Relaxed structures from a DFT study of these cases:
- a 2-atom Ru cluster on Ag(111)
- a single Ru adatom on Ag(111)
- a 3-atom Ru cluster on Ag(111)
- a 4-atom Ru cluster on Ag(111)
- a 5-atom Ru cluster on Ag(111)
- a 6-atom Ru cluster on Ag(111)

They can include metastable forms and reference structures, such as a clean host or a free molecule. Learned potentials proposed many of the starting structures, and made any amorphous part.

A slab (Ag64Ru, net moment 2.9 μB), relaxed in r2SCAN+rVV10 with the first 32 atoms held:
65
Lattice="11.5315 0 0 5.7657 9.9866 0 0 0 25.6" pbc="T T F"
Ag 1.441 0.832 2
Ag 4.324 0.832 2
Ag 7.207 0.832 2
Ag 10.09 0.832 2
Ag 2.883 3.329 2
Ag 5.766 3.329 2
Ag 8.649 3.329 2
Ag 11.532 3.329 2
Ag 4.324 5.826 2
Ag 7.207 5.826 2
Ag 10.09 5.826 2
Ag 12.973 5.826 2
Ag 5.766 8.322 2
Ag 8.649 8.322 2
Ag 11.532 8.322 2
Ag 14.414 8.322 2
Ag 2.883 1.664 4.354
Ag 5.766 1.664 4.354
Ag 8.649 1.664 4.354
Ag 11.532 1.664 4.354
Ag 4.324 4.161 4.354
Ag 7.207 4.161 4.354
Ag 10.09 4.161 4.354
Ag 12.973 4.161 4.354
Ag 5.766 6.658 4.354
Ag 8.649 6.658 4.354
Ag 11.532 6.658 4.354
Ag 14.414 6.658 4.354
Ag 7.207 9.154 4.354
Ag 10.09 9.154 4.354
Ag 12.973 9.154 4.354
Ag 15.856 9.154 4.354
Ag 8.649 0.001 6.687
Ag 11.523 0 6.687
Ag 1.441 2.492 6.668
Ag 4.321 2.496 6.669
Ag 7.201 2.493 6.667
Ag 10.087 2.494 6.67
Ag 5.767 4.993 6.687
Ag 8.645 4.991 6.669
Ag 11.528 4.991 6.669
Ag 14.406 4.994 6.687
Ag 7.204 7.482 6.687
Ag 10.086 7.492 6.667
Ag 12.969 7.482 6.687
Ag 15.852 7.488 6.678
Ag 8.644 9.984 6.669
Ag 11.529 9.984 6.669
Ag 1.446 0.816 9.013
Ag 4.32 0.83 9.009
Ag 7.194 0.816 9.013
Ag 10.086 0.842 9.049
Ag 2.894 3.325 9.013
Ag 5.745 3.325 9.013
Ag 8.585 3.292 8.983
Ag 11.585 3.292 8.983
Ag 4.32 5.827 9.019
Ag 7.214 5.816 9.05
Ag 12.958 5.816 9.049
Ag 10.086 5.891 8.981
Ag 5.758 8.317 9.02
Ag 8.637 8.334 9.013
Ag 11.534 8.334 9.013
Ag 14.414 8.318 9.019
Ru 10.085 4.162 11.024

A slab (Ag64Ru, net moment 2.9 μB), relaxed in r2SCAN+rVV10 with the first 32 atoms held:
65
Lattice="11.5315 0 0 5.7657 9.9866 0 0 0 25.6" pbc="T T F"
Ag 1.441 0.832 2
Ag 4.324 0.832 2
Ag 7.207 0.832 2
Ag 10.09 0.832 2
Ag 2.883 3.329 2
Ag 5.766 3.329 2
Ag 8.649 3.329 2
Ag 11.532 3.329 2
Ag 4.324 5.826 2
Ag 7.207 5.826 2
Ag 10.09 5.826 2
Ag 12.973 5.826 2
Ag 5.766 8.322 2
Ag 8.649 8.322 2
Ag 11.532 8.322 2
Ag 14.414 8.322 2
Ag 2.883 1.664 4.354
Ag 5.766 1.664 4.354
Ag 8.649 1.664 4.354
Ag 11.532 1.664 4.354
Ag 4.324 4.161 4.354
Ag 7.207 4.161 4.354
Ag 10.09 4.161 4.354
Ag 12.973 4.161 4.354
Ag 5.766 6.658 4.354
Ag 8.649 6.658 4.354
Ag 11.532 6.658 4.354
Ag 14.414 6.658 4.354
Ag 7.207 9.154 4.354
Ag 10.09 9.154 4.354
Ag 12.973 9.154 4.354
Ag 15.856 9.154 4.354
Ag 2.881 0 6.673
Ag 1.44 2.496 6.672
Ag 4.321 2.49 6.683
Ag 7.201 2.495 6.672
Ag 10.087 2.496 6.68
Ag 5.766 4.993 6.684
Ag 8.643 4.992 6.673
Ag 11.53 4.992 6.673
Ag 14.407 4.993 6.683
Ag 4.321 7.485 6.672
Ag 7.203 7.485 6.673
Ag 10.087 7.488 6.67
Ag 12.969 7.485 6.674
Ag 5.764 9.983 6.68
Ag 11.526 9.985 6.674
Ag 14.409 9.983 6.68
Ag 1.429 0.843 9.013
Ag 4.32 0.819 9.045
Ag 7.21 0.842 9.013
Ag 10.085 0.83 9.017
Ag 2.881 3.327 9.016
Ag 5.76 3.327 9.016
Ag 8.637 3.313 9.013
Ag 11.534 3.313 9.013
Ag 4.32 5.821 9.016
Ag 7.213 5.829 9.046
Ag 10.087 5.76 8.988
Ag 12.961 5.827 9.045
Ag 5.747 8.32 9.013
Ag 11.58 8.35 8.991
Ag 14.424 8.32 9.013
Ag 8.589 8.352 8.987
Ru 10.079 7.487 11.04

A slab (Ag64Ru, net moment 2.7 μB), relaxed in RPBE with the first 32 atoms held:
65
Lattice="11.9102 0 0 5.9551 10.3145 0 0 0 26.4407" pbc="T T F"
Ag 1.488 0.859 2.066
Ag 4.466 0.859 2.066
Ag 7.444 0.859 2.066
Ag 10.421 0.859 2.066
Ag 2.978 3.438 2.066
Ag 5.955 3.438 2.066
Ag 8.933 3.438 2.066
Ag 11.911 3.438 2.066
Ag 4.466 6.017 2.066
Ag 7.444 6.017 2.066
Ag 10.421 6.017 2.066
Ag 13.399 6.017 2.066
Ag 5.955 8.595 2.066
Ag 8.933 8.595 2.066
Ag 11.911 8.595 2.066
Ag 14.887 8.595 2.066
Ag 2.978 1.719 4.497
Ag 5.955 1.719 4.497
Ag 8.933 1.719 4.497
Ag 11.911 1.719 4.497
Ag 4.466 4.298 4.497
Ag 7.444 4.298 4.497
Ag 10.421 4.298 4.497
Ag 13.399 4.298 4.497
Ag 5.955 6.877 4.497
Ag 8.933 6.877 4.497
Ag 11.911 6.877 4.497
Ag 14.887 6.877 4.497
Ag 7.444 9.455 4.497
Ag 10.421 9.455 4.497
Ag 13.399 9.455 4.497
Ag 16.377 9.455 4.497
Ag 8.937 0.003 6.899
Ag 11.904 0.003 6.899
Ag 1.487 2.578 6.884
Ag 4.465 2.579 6.879
Ag 7.443 2.578 6.883
Ag 10.421 2.579 6.884
Ag 5.96 5.159 6.899
Ag 8.933 5.156 6.884
Ag 11.908 5.156 6.884
Ag 14.881 5.159 6.899
Ag 4.465 7.735 6.888
Ag 7.443 7.728 6.9
Ag 10.42 7.735 6.883
Ag 13.397 7.729 6.9
Ag 8.931 10.313 6.879
Ag 11.91 10.313 6.879
Ag 1.498 0.845 9.298
Ag 7.432 0.845 9.298
Ag 4.465 0.859 9.296
Ag 10.42 0.873 9.34
Ag 2.993 3.435 9.298
Ag 5.936 3.435 9.298
Ag 8.87 3.402 9.284
Ag 11.97 3.402 9.285
Ag 4.465 6.02 9.306
Ag 7.456 6.008 9.341
Ag 13.385 6.008 9.341
Ag 10.42 6.087 9.284
Ag 5.95 8.592 9.306
Ag 8.924 8.611 9.298
Ag 11.916 8.611 9.298
Ag 14.89 8.592 9.306
Ru 10.419 4.298 11.313

A slab (Ag64Ru, net moment 2.7 μB), relaxed in PBEsol with the first 32 atoms held:
65
Lattice="11.467 0 0 5.7335 9.9307 0 0 0 25.4569" pbc="T T F"
Ag 1.433 0.827 1.989
Ag 4.3 0.827 1.989
Ag 7.167 0.827 1.989
Ag 10.034 0.827 1.989
Ag 2.867 3.31 1.989
Ag 5.734 3.31 1.989
Ag 8.601 3.31 1.989
Ag 11.467 3.31 1.989
Ag 4.3 5.793 1.989
Ag 7.167 5.793 1.989
Ag 10.034 5.793 1.989
Ag 12.901 5.793 1.989
Ag 5.734 8.275 1.989
Ag 8.601 8.275 1.989
Ag 11.467 8.275 1.989
Ag 14.333 8.275 1.989
Ag 2.867 1.655 4.33
Ag 5.734 1.655 4.33
Ag 8.601 1.655 4.33
Ag 11.467 1.655 4.33
Ag 4.3 4.138 4.33
Ag 7.167 4.138 4.33
Ag 10.034 4.138 4.33
Ag 12.901 4.138 4.33
Ag 5.734 6.621 4.33
Ag 8.601 6.621 4.33
Ag 11.467 6.621 4.33
Ag 14.333 6.621 4.33
Ag 7.167 9.103 4.33
Ag 10.034 9.103 4.33
Ag 12.9 9.103 4.33
Ag 15.767 9.103 4.33
Ag 8.604 0.003 6.65
Ag 1.436 2.479 6.628
Ag 4.299 2.484 6.631
Ag 7.161 2.479 6.628
Ag 10.033 2.482 6.634
Ag 8.599 4.964 6.634
Ag 11.465 4.964 6.634
Ag 4.299 7.447 6.64
Ag 10.032 7.452 6.628
Ag 8.597 9.929 6.631
Ag 11.467 9.929 6.631
Ag 11.46 0.003 6.65
Ag 5.738 4.967 6.65
Ag 14.326 4.967 6.65
Ag 7.166 7.44 6.65
Ag 12.898 7.44 6.651
Ag 8.534 3.272 8.932
Ag 11.529 3.272 8.932
Ag 10.032 5.867 8.931
Ag 1.442 0.812 8.955
Ag 4.298 0.827 8.95
Ag 7.155 0.812 8.955
Ag 10.032 0.843 8.997
Ag 2.882 3.307 8.955
Ag 5.715 3.307 8.955
Ag 4.299 5.796 8.962
Ag 7.18 5.783 8.997
Ag 12.884 5.783 8.997
Ag 5.729 8.272 8.962
Ag 8.592 8.29 8.955
Ag 11.472 8.29 8.955
Ag 14.336 8.272 8.962
Ru 10.031 4.139 10.88

A slab (Ag64Ru2, net moment 4.9 μB), relaxed in r2SCAN+rVV10 with the first 32 atoms held:
66
Lattice="11.5315 0 0 5.7657 9.9866 0 0 0 25.6" pbc="T T F"
Ag 1.441 0.832 2
Ag 4.324 0.832 2
Ag 7.207 0.832 2
Ag 10.09 0.832 2
Ag 2.883 3.329 2
Ag 5.766 3.329 2
Ag 8.649 3.329 2
Ag 11.532 3.329 2
Ag 4.324 5.826 2
Ag 7.207 5.826 2
Ag 10.09 5.826 2
Ag 12.973 5.826 2
Ag 5.766 8.322 2
Ag 8.649 8.322 2
Ag 11.532 8.322 2
Ag 14.414 8.322 2
Ag 2.883 1.664 4.354
Ag 5.766 1.664 4.354
Ag 8.649 1.664 4.354
Ag 11.532 1.664 4.354
Ag 4.324 4.161 4.354
Ag 7.207 4.161 4.354
Ag 10.09 4.161 4.354
Ag 12.973 4.161 4.354
Ag 5.766 6.658 4.354
Ag 8.649 6.658 4.354
Ag 11.532 6.658 4.354
Ag 14.414 6.658 4.354
Ag 7.207 9.154 4.354
Ag 10.09 9.154 4.354
Ag 12.973 9.154 4.354
Ag 15.856 9.154 4.354
Ag 4.307 2.489 6.63
Ag 10.113 2.492 6.649
Ag 5.768 5.024 6.644
Ag 5.786 0.018 6.69
Ag 8.63 0.026 6.708
Ag 1.453 2.492 6.68
Ag 7.211 2.498 6.66
Ag 2.889 4.986 6.695
Ag 8.646 5.006 6.675
Ag 11.532 4.997 6.678
Ag 7.208 7.473 6.694
Ag 10.103 7.499 6.684
Ag 12.974 7.495 6.681
Ag 15.845 7.503 6.673
Ag 5.765 9.979 6.668
Ag 8.646 9.969 6.66
Ag 8.758 3.317 8.93
Ag 5.664 3.402 8.852
Ag 1.435 0.811 9.008
Ag 4.275 0.803 8.968
Ag 10.115 0.822 9.014
Ag 11.571 3.331 9.006
Ag 10.104 5.84 9.023
Ag 12.973 5.843 9.015
Ag 4.303 5.866 9.021
Ag 5.772 8.305 9.012
Ag 8.637 8.292 9.014
Ag 14.409 8.348 9.018
Ag 11.54 8.36 9.031
Ag 2.873 3.316 9.066
Ag 7.212 5.767 9.111
Ag 7.225 0.893 9.156
Ru 5.537 1.912 11.118
Ru 7.186 3.488 11.078

A slab (Ag64Ru2, net moment 4.9 μB), relaxed in r2SCAN+rVV10 with the first 32 atoms held:
66
Lattice="11.5315 0 0 5.7657 9.9866 0 0 0 25.6" pbc="T T F"
Ag 1.441 0.832 2
Ag 4.324 0.832 2
Ag 7.207 0.832 2
Ag 10.09 0.832 2
Ag 2.883 3.329 2
Ag 5.766 3.329 2
Ag 8.649 3.329 2
Ag 11.532 3.329 2
Ag 4.324 5.826 2
Ag 7.207 5.826 2
Ag 10.09 5.826 2
Ag 12.973 5.826 2
Ag 5.766 8.322 2
Ag 8.649 8.322 2
Ag 11.532 8.322 2
Ag 14.414 8.322 2
Ag 2.883 1.664 4.354
Ag 5.766 1.664 4.354
Ag 8.649 1.664 4.354
Ag 11.532 1.664 4.354
Ag 4.324 4.161 4.354
Ag 7.207 4.161 4.354
Ag 10.09 4.161 4.354
Ag 12.973 4.161 4.354
Ag 5.766 6.658 4.354
Ag 8.649 6.658 4.354
Ag 11.532 6.658 4.354
Ag 14.414 6.658 4.354
Ag 7.207 9.154 4.354
Ag 10.09 9.154 4.354
Ag 12.973 9.154 4.354
Ag 15.856 9.154 4.354
Ag 11.527 0.026 6.645
Ag 15.831 7.479 6.633
Ag 2.873 0.008 6.679
Ag 5.759 -0.001 6.681
Ag 1.438 2.478 6.697
Ag 4.33 2.5 6.688
Ag 7.202 2.498 6.683
Ag 10.076 2.505 6.676
Ag 2.879 4.975 6.668
Ag 5.778 5.005 6.696
Ag 8.626 5.011 6.708
Ag 11.528 4.981 6.669
Ag 7.204 7.485 6.66
Ag 10.103 7.481 6.655
Ag 12.975 7.482 6.681
Ag 14.414 9.976 6.696
Ag 8.738 8.299 8.938
Ag 5.66 8.387 8.852
Ag 4.326 0.837 9.032
Ag 7.197 0.842 9.02
Ag 10.063 0.865 9.026
Ag 2.869 3.301 9.021
Ag 8.641 3.342 9.022
Ag 11.532 3.311 9.017
Ag 5.766 3.355 9.038
Ag 4.278 5.799 8.989
Ag 10.114 5.808 9.015
Ag 12.966 5.803 9.013
Ag 11.557 8.319 9.011
Ag 1.435 0.783 9.115
Ag 14.393 8.307 9.063
Ag 7.227 5.861 9.15
Ru 5.586 6.919 11.123
Ru 7.178 8.559 11.084

A slab (Ag64Ru2, net moment 4.3 μB), relaxed in RPBE with the first 32 atoms held:
66
Lattice="11.9102 0 0 5.9551 10.3145 0 0 0 26.4407" pbc="T T F"
Ag 1.488 0.859 2.066
Ag 4.466 0.859 2.066
Ag 7.444 0.859 2.066
Ag 10.421 0.859 2.066
Ag 2.978 3.438 2.066
Ag 5.955 3.438 2.066
Ag 8.933 3.438 2.066
Ag 11.911 3.438 2.066
Ag 4.466 6.017 2.066
Ag 7.444 6.017 2.066
Ag 10.421 6.017 2.066
Ag 13.399 6.017 2.066
Ag 5.955 8.595 2.066
Ag 8.933 8.595 2.066
Ag 11.911 8.595 2.066
Ag 14.887 8.595 2.066
Ag 2.978 1.719 4.497
Ag 5.955 1.719 4.497
Ag 8.933 1.719 4.497
Ag 11.911 1.719 4.497
Ag 4.466 4.298 4.497
Ag 7.444 4.298 4.497
Ag 10.421 4.298 4.497
Ag 13.399 4.298 4.497
Ag 5.955 6.877 4.497
Ag 8.933 6.877 4.497
Ag 11.911 6.877 4.497
Ag 14.887 6.877 4.497
Ag 7.444 9.455 4.497
Ag 10.421 9.455 4.497
Ag 13.399 9.455 4.497
Ag 16.377 9.455 4.497
Ag 2.975 0.008 6.889
Ag 5.956 -0.001 6.888
Ag 11.912 0.019 6.871
Ag 1.489 2.549 6.909
Ag 4.48 2.587 6.895
Ag 7.444 2.583 6.893
Ag 10.412 2.594 6.88
Ag 2.984 5.138 6.882
Ag 11.909 5.144 6.88
Ag 5.977 5.179 6.908
Ag 8.902 5.189 6.934
Ag 7.437 7.738 6.882
Ag 10.439 7.729 6.859
Ag 13.408 7.723 6.889
Ag 16.363 7.73 6.852
Ag 14.891 10.304 6.905
Ag 9.05 8.576 9.218
Ag 5.826 8.674 9.177
Ag 4.485 0.869 9.303
Ag 7.443 0.873 9.302
Ag 10.393 0.91 9.296
Ag 2.965 3.396 9.297
Ag 11.921 3.412 9.3
Ag 5.968 3.474 9.319
Ag 8.928 3.462 9.305
Ag 4.433 5.984 9.275
Ag 10.448 6.002 9.301
Ag 13.396 5.985 9.293
Ag 11.953 8.592 9.287
Ag 14.87 8.571 9.349
Ag 1.498 0.758 9.441
Ag 7.463 6.08 9.524
Ru 7.418 8.531 11.398
Ru 5.687 7.118 11.473

A slab (Ag64Ru2, net moment 3.6 μB), relaxed in PBEsol with the first 32 atoms held:
66
Lattice="11.467 0 0 5.7335 9.9307 0 0 0 25.4569" pbc="T T F"
Ag 1.433 0.827 1.989
Ag 4.3 0.827 1.989
Ag 7.167 0.827 1.989
Ag 10.034 0.827 1.989
Ag 2.867 3.31 1.989
Ag 5.734 3.31 1.989
Ag 8.601 3.31 1.989
Ag 11.467 3.31 1.989
Ag 4.3 5.793 1.989
Ag 7.167 5.793 1.989
Ag 10.034 5.793 1.989
Ag 12.901 5.793 1.989
Ag 5.734 8.275 1.989
Ag 8.601 8.275 1.989
Ag 11.467 8.275 1.989
Ag 14.333 8.275 1.989
Ag 2.867 1.655 4.33
Ag 5.734 1.655 4.33
Ag 8.601 1.655 4.33
Ag 11.467 1.655 4.33
Ag 4.3 4.138 4.33
Ag 7.167 4.138 4.33
Ag 10.034 4.138 4.33
Ag 12.901 4.138 4.33
Ag 5.734 6.621 4.33
Ag 8.601 6.621 4.33
Ag 11.467 6.621 4.33
Ag 14.333 6.621 4.33
Ag 7.167 9.103 4.33
Ag 10.034 9.103 4.33
Ag 12.9 9.103 4.33
Ag 15.767 9.103 4.33
Ag 2.861 0.008 6.645
Ag 11.467 0.048 6.588
Ag 4.31 2.488 6.649
Ag 7.167 2.48 6.647
Ag 10.015 2.499 6.639
Ag 2.86 4.941 6.625
Ag 11.458 4.959 6.636
Ag 7.174 7.443 6.624
Ag 10.056 7.443 6.617
Ag 15.74 7.43 6.588
Ag 11.47 9.928 6.644
Ag 1.431 2.465 6.66
Ag 5.756 4.981 6.658
Ag 8.571 4.992 6.686
Ag 12.913 7.44 6.653
Ag 14.341 9.909 6.672
Ag 5.634 8.377 8.742
Ag 4.257 5.729 8.915
Ag 8.711 8.261 8.896
Ag 4.325 0.832 8.967
Ag 7.178 0.83 8.967
Ag 10.012 0.878 8.97
Ag 2.852 3.265 8.962
Ag 5.748 3.333 8.974
Ag 8.584 3.344 8.972
Ag 11.468 3.293 8.96
Ag 10.039 5.785 8.969
Ag 12.89 5.762 8.957
Ag 11.521 8.27 8.955
Ag 1.444 0.757 9.084
Ag 14.357 8.232 9.066
Ag 7.138 5.883 9.186
Ru 5.283 7.029 11.003
Ru 7.07 8.278 10.958

A slab (Ag64Ru3, net moment 7.5 μB), relaxed in r2SCAN+rVV10 with the first 32 atoms held:
67
Lattice="11.5315 0 0 5.7657 9.9866 0 0 0 25.6" pbc="T T F"
Ag 1.441 0.832 2
Ag 4.324 0.832 2
Ag 7.207 0.832 2
Ag 10.09 0.832 2
Ag 2.883 3.329 2
Ag 5.766 3.329 2
Ag 8.649 3.329 2
Ag 11.532 3.329 2
Ag 4.324 5.826 2
Ag 7.207 5.826 2
Ag 10.09 5.826 2
Ag 12.973 5.826 2
Ag 5.766 8.322 2
Ag 8.649 8.322 2
Ag 11.532 8.322 2
Ag 14.414 8.322 2
Ag 2.883 1.664 4.354
Ag 5.766 1.664 4.354
Ag 8.649 1.664 4.354
Ag 11.532 1.664 4.354
Ag 4.324 4.161 4.354
Ag 7.207 4.161 4.354
Ag 10.09 4.161 4.354
Ag 12.973 4.161 4.354
Ag 5.766 6.658 4.354
Ag 8.649 6.658 4.354
Ag 11.532 6.658 4.354
Ag 14.414 6.658 4.354
Ag 7.207 9.154 4.354
Ag 10.09 9.154 4.354
Ag 12.973 9.154 4.354
Ag 15.856 9.154 4.354
Ag 8.651 0.038 6.628
Ag 4.356 7.468 6.628
Ag 12.938 7.473 6.628
Ag 2.889 0.001 6.69
Ag 5.789 0.017 6.7
Ag 1.439 2.49 6.69
Ag 4.319 2.501 6.69
Ag 7.221 2.469 6.716
Ag 10.111 2.527 6.657
Ag 5.781 4.96 6.657
Ag 8.648 4.993 6.684
Ag 11.547 5.019 6.716
Ag 14.387 5.005 6.7
Ag 7.176 7.491 6.717
Ag 10.053 7.493 6.658
Ag 5.769 9.957 6.701
Ag 14.414 8.322 8.742
Ag 10.136 0.933 8.95
Ag 4.387 5.734 8.948
Ag 11.42 8.313 8.95
Ag 1.436 0.832 9.034
Ag 4.326 0.829 9.033
Ag 2.883 3.333 9.033
Ag 5.799 3.268 9.024
Ag 8.655 3.332 9.031
Ag 11.565 3.389 9.024
Ag 7.205 5.818 9.031
Ag 10.083 5.831 9.032
Ag 8.579 8.323 9.025
Ag 7.25 0.76 9.25
Ag 13.012 5.9 9.251
Ag 5.681 8.32 9.252
Ru 15.088 7.098 11.118
Ru 13.016 8.35 11.12
Ru 15.138 9.518 11.12

A slab (Ag64Ru3, net moment 5.3 μB), relaxed in RPBE with the first 32 atoms held:
67
Lattice="11.9102 0 0 5.9551 10.3145 0 0 0 26.4407" pbc="T T F"
Ag 1.488 0.859 2.066
Ag 4.466 0.859 2.066
Ag 7.444 0.859 2.066
Ag 10.421 0.859 2.066
Ag 2.978 3.438 2.066
Ag 5.955 3.438 2.066
Ag 8.933 3.438 2.066
Ag 11.911 3.438 2.066
Ag 4.466 6.017 2.066
Ag 7.444 6.017 2.066
Ag 10.421 6.017 2.066
Ag 13.399 6.017 2.066
Ag 5.955 8.595 2.066
Ag 8.933 8.595 2.066
Ag 11.911 8.595 2.066
Ag 14.887 8.595 2.066
Ag 2.978 1.719 4.497
Ag 5.955 1.719 4.497
Ag 8.933 1.719 4.497
Ag 11.911 1.719 4.497
Ag 4.466 4.298 4.497
Ag 7.444 4.298 4.497
Ag 10.421 4.298 4.497
Ag 13.399 4.298 4.497
Ag 5.955 6.877 4.497
Ag 8.933 6.877 4.497
Ag 11.911 6.877 4.497
Ag 14.887 6.877 4.497
Ag 7.444 9.455 4.497
Ag 10.421 9.455 4.497
Ag 13.399 9.455 4.497
Ag 16.377 9.455 4.497
Ag 8.94 0.045 6.827
Ag 4.502 7.707 6.828
Ag 13.356 7.719 6.828
Ag 2.982 0.001 6.898
Ag 5.987 0.015 6.918
Ag 7.458 2.546 6.929
Ag 1.487 2.574 6.898
Ag 4.463 2.582 6.897
Ag 10.446 2.609 6.873
Ag 5.969 5.121 6.873
Ag 8.933 5.157 6.894
Ag 11.931 5.186 6.928
Ag 14.858 5.177 6.919
Ag 7.409 7.739 6.929
Ag 10.383 7.742 6.873
Ag 5.953 10.279 6.918
Ag 14.888 8.595 8.981
Ag 10.467 0.967 9.246
Ag 4.536 5.925 9.247
Ag 11.795 8.581 9.247
Ag 1.482 0.859 9.311
Ag 4.471 0.855 9.311
Ag 2.98 3.444 9.311
Ag 5.992 3.37 9.306
Ag 8.938 3.44 9.314
Ag 11.95 3.505 9.306
Ag 7.442 6.012 9.314
Ag 10.418 6.021 9.314
Ag 8.855 8.597 9.306
Ag 7.494 0.771 9.637
Ag 13.452 6.105 9.637
Ag 5.853 8.597 9.639
Ru 15.577 7.396 11.413
Ru 13.503 8.602 11.412
Ru 15.584 9.793 11.412

A slab (Ag64Ru3, net moment 5.1 μB), relaxed in PBEsol with the first 32 atoms held:
67
Lattice="11.467 0 0 5.7335 9.9307 0 0 0 25.4569" pbc="T T F"
Ag 1.433 0.827 1.989
Ag 4.3 0.827 1.989
Ag 7.167 0.827 1.989
Ag 10.034 0.827 1.989
Ag 2.867 3.31 1.989
Ag 5.734 3.31 1.989
Ag 8.601 3.31 1.989
Ag 11.467 3.31 1.989
Ag 4.3 5.793 1.989
Ag 7.167 5.793 1.989
Ag 10.034 5.793 1.989
Ag 12.901 5.793 1.989
Ag 5.734 8.275 1.989
Ag 8.601 8.275 1.989
Ag 11.467 8.275 1.989
Ag 14.333 8.275 1.989
Ag 2.867 1.655 4.33
Ag 5.734 1.655 4.33
Ag 8.601 1.655 4.33
Ag 11.467 1.655 4.33
Ag 4.3 4.138 4.33
Ag 7.167 4.138 4.33
Ag 10.034 4.138 4.33
Ag 12.901 4.138 4.33
Ag 5.734 6.621 4.33
Ag 8.601 6.621 4.33
Ag 11.467 6.621 4.33
Ag 14.333 6.621 4.33
Ag 7.167 9.103 4.33
Ag 10.034 9.103 4.33
Ag 12.9 9.103 4.33
Ag 15.767 9.103 4.33
Ag 2.873 0.001 6.649
Ag 8.604 0.044 6.585
Ag 1.431 2.477 6.649
Ag 4.296 2.487 6.649
Ag 10.056 2.514 6.62
Ag 5.75 4.93 6.62
Ag 8.6 4.965 6.643
Ag 4.337 7.422 6.585
Ag 12.86 7.429 6.585
Ag 9.995 7.451 6.62
Ag 5.761 0.017 6.664
Ag 7.18 2.455 6.678
Ag 11.484 4.99 6.678
Ag 14.305 4.98 6.664
Ag 7.137 7.45 6.678
Ag 5.735 9.898 6.664
Ag 14.334 8.275 8.661
Ag 10.081 0.931 8.898
Ag 4.366 5.7 8.898
Ag 11.354 8.265 8.899
Ag 1.431 0.827 8.972
Ag 4.301 0.825 8.972
Ag 5.767 3.25 8.967
Ag 2.868 3.312 8.972
Ag 8.607 3.314 8.97
Ag 11.502 3.369 8.967
Ag 7.167 5.784 8.97
Ag 10.026 5.797 8.97
Ag 8.531 8.277 8.967
Ag 7.21 0.756 9.21
Ag 12.941 5.866 9.21
Ag 5.65 8.273 9.21
Ru 14.998 7.089 10.999
Ru 12.974 8.292 11
Ru 15.029 9.443 10.998

A slab (Ag64Ru4, net moment 6.8 μB), relaxed in r2SCAN+rVV10 with the first 32 atoms held:
68
Lattice="11.5315 0 0 5.7657 9.9866 0 0 0 25.6" pbc="T T F"
Ag 1.441 0.832 2
Ag 4.324 0.832 2
Ag 7.207 0.832 2
Ag 10.09 0.832 2
Ag 2.883 3.329 2
Ag 5.766 3.329 2
Ag 8.649 3.329 2
Ag 11.532 3.329 2
Ag 4.324 5.826 2
Ag 7.207 5.826 2
Ag 10.09 5.826 2
Ag 12.973 5.826 2
Ag 5.766 8.322 2
Ag 8.649 8.322 2
Ag 11.532 8.322 2
Ag 14.414 8.322 2
Ag 2.883 1.664 4.354
Ag 5.766 1.664 4.354
Ag 8.649 1.664 4.354
Ag 11.532 1.664 4.354
Ag 4.324 4.161 4.354
Ag 7.207 4.161 4.354
Ag 10.09 4.161 4.354
Ag 12.973 4.161 4.354
Ag 5.766 6.658 4.354
Ag 8.649 6.658 4.354
Ag 11.532 6.658 4.354
Ag 14.414 6.658 4.354
Ag 7.207 9.154 4.354
Ag 10.09 9.154 4.354
Ag 12.973 9.154 4.354
Ag 15.856 9.154 4.354
Ag 1.48 2.472 6.631
Ag 7.166 2.472 6.631
Ag 10.09 2.469 6.598
Ag 8.651 5.026 6.637
Ag 11.526 5.026 6.637
Ag 2.872 0.003 6.704
Ag 5.774 0.003 6.704
Ag 4.323 2.512 6.704
Ag 5.781 4.995 6.716
Ag 14.395 4.995 6.716
Ag 4.323 7.488 6.693
Ag 7.204 7.483 6.701
Ag 10.088 7.513 6.683
Ag 12.973 7.484 6.702
Ag 5.771 9.983 6.701
Ag 14.406 9.984 6.701
Ag 8.601 3.323 8.772
Ag 11.578 3.324 8.773
Ag 4.322 0.838 9.032
Ag 10.087 0.77 9.034
Ag 4.322 5.813 9.031
Ag 10.087 5.885 9.019
Ag 5.771 8.294 9.034
Ag 8.639 8.345 9.037
Ag 11.536 8.345 9.037
Ag 14.404 8.294 9.034
Ag 1.415 0.836 9.145
Ag 7.228 0.835 9.144
Ag 2.882 3.322 9.079
Ag 5.765 3.321 9.079
Ag 7.238 5.818 9.141
Ag 12.938 5.818 9.143
Ru 8.924 2.166 11.178
Ru 11.243 2.166 11.176
Ru 8.925 4.489 11.175
Ru 11.241 4.49 11.175
